Relaxed structures: Fm-3m Li3Sb(111) on P-3m1 SrMg2Bi2(0001)

2 cells of Li3Sb(111) on 2 of SrMg2Bi2(0001), with [1-10] along [11-20]; the film is strained by +3.9% and +3.9% in the plane and +0.0% along its normal. The learned potential PET-MAD placed the film on the substrate, for up to three pairs of terminations. DFT then relaxed up to 6 Å on each side of the interface, with the rest of the substrate held and the rest of the film rigid, and the same atoms of each slab alone.

The interface (12 Bi, 36 Li, 12 Mg, 12 Sb and 6 Sr atoms), relaxed in r2SCAN+rVV10:
78
Lattice="4.7958 0 0 0 8.3066 0 0 0 57.6" pbc="T T F"
Mg 2.395 1.388 6.502
Mg 4.793 5.541 6.502
Bi 0 2.771 7.073
Bi 2.398 6.924 7.073
Sr 0.004 0.002 9.202
Sr 2.402 4.156 9.202
Bi 2.398 1.384 11.232
Bi 0 5.538 11.232
Mg 0 2.769 12.193
Mg 2.398 6.922 12.193
Mg 2.398 1.384 14.182
Mg 0 5.538 14.182
Bi 0 2.769 15.143
Bi 2.398 6.922 15.143
Sr 0 0 17.157
Sr 2.398 4.153 17.157
Bi 2.398 1.384 19.171
Bi 0 5.538 19.171
Mg 0 2.769 20.131
Mg 2.398 6.922 20.131
Mg 2.398 1.384 22.122
Mg 0 5.538 22.122
Bi 0 2.769 23.082
Bi 2.398 6.922 23.082
Sr 0 0.01 25.088
Sr 2.398 4.132 25.094
Bi 0.001 5.559 27.081
Bi 2.397 1.339 27.181
Mg 4.794 2.869 28.144
Mg 2.4 6.79 28.085
Li 0.006 0.041 29.142
Li 2.4 1.529 30.011
Li 0.001 5.469 29.986
Sb 2.398 7.002 30.948
Sb 0.001 2.726 31.022
Li 2.4 4.186 31.689
Li 0.001 8.293 31.949
Li 2.404 1.47 32.768
Li 0.004 5.42 32.862
Li 4.794 2.723 33.802
Li 2.397 6.939 33.755
Sb 2.395 4.15 34.664
Sb 4.791 8.289 34.733
Li 2.392 1.376 35.659
Li 4.79 5.53 35.659
Li 4.791 2.762 36.593
Li 2.393 6.915 36.593
Li 2.393 4.144 37.528
Li 4.791 8.298 37.528
Sb 2.393 1.376 38.478
Sb 4.79 5.529 38.478
Li 4.79 2.761 39.426
Li 2.392 6.914 39.426
Li 2.393 4.146 40.36
Li 4.791 8.3 40.36
Li 2.393 1.376 41.295
Li 4.791 5.529 41.295
Sb 4.79 2.76 42.245
Sb 2.393 6.913 42.245
Li 2.392 4.145 43.192
Li 4.79 8.299 43.192
Li 2.393 1.378 44.126
Li 4.791 5.531 44.126
Li 4.791 2.76 45.062
Li 2.393 6.913 45.062
Sb 2.393 4.145 46.011
Sb 4.79 8.298 46.011
Li 2.4 1.441 46.917
Li 0.004 5.476 47.067
Li 2.416 7.148 47.761
Li 0.012 2.534 47.886
Li 2.402 4.137 48.684
Li 0.007 8.195 49.151
Sb 2.402 1.394 49.734
Sb 0.003 5.364 50.025
Li 0.004 2.526 50.566
Li 2.399 6.988 50.642
Li 2.402 4.069 51.149

The strained slab of Fm-3m Li3Sb(111) alone (36 Li and 12 Sb atoms), relaxed in r2SCAN+rVV10:
48
Lattice="4.7958 0 0 0 8.3066 0 0 0 34.56" pbc="T T F"
Li 4.791 0.048 6.484
Li 4.791 5.421 6.933
Li 2.393 1.598 6.999
Sb 2.393 7.064 7.623
Sb 4.791 2.709 7.864
Li 2.394 4.227 8.459
Li 4.791 8.277 8.971
Li 2.394 1.584 9.67
Li 4.794 5.238 9.82
Li 2.393 6.958 10.552
Li 4.79 2.645 10.687
Sb 2.392 4.142 11.523
Sb 4.789 8.261 11.663
Li 2.389 1.366 12.545
Li 4.787 5.52 12.545
Li 4.788 2.752 13.479
Li 2.39 6.905 13.479
Li 2.39 4.134 14.415
Li 4.788 8.288 14.415
Sb 2.39 1.366 15.364
Sb 4.787 5.519 15.364
Li 4.787 2.751 16.312
Li 2.389 6.904 16.312
Li 2.39 4.136 17.246
Li 4.788 8.29 17.246
Li 2.39 1.365 18.181
Li 4.788 5.519 18.181
Sb 4.787 2.75 19.131
Sb 2.39 6.903 19.131
Li 2.389 4.135 20.078
Li 4.787 8.289 20.078
Li 2.39 1.367 21.012
Li 4.788 5.521 21.012
Li 4.788 2.75 21.948
Li 2.39 6.903 21.948
Sb 2.39 4.135 22.897
Sb 4.787 8.288 22.897
Li 2.397 1.431 23.803
Li 0.001 5.466 23.953
Li 2.413 7.138 24.647
Li 0.009 2.524 24.772
Li 2.399 4.127 25.57
Li 0.004 8.185 26.037
Sb 2.399 1.384 26.62
Sb 0 5.354 26.911
Li 0.001 2.516 27.452
Li 2.396 6.978 27.528
Li 2.399 4.059 28.035
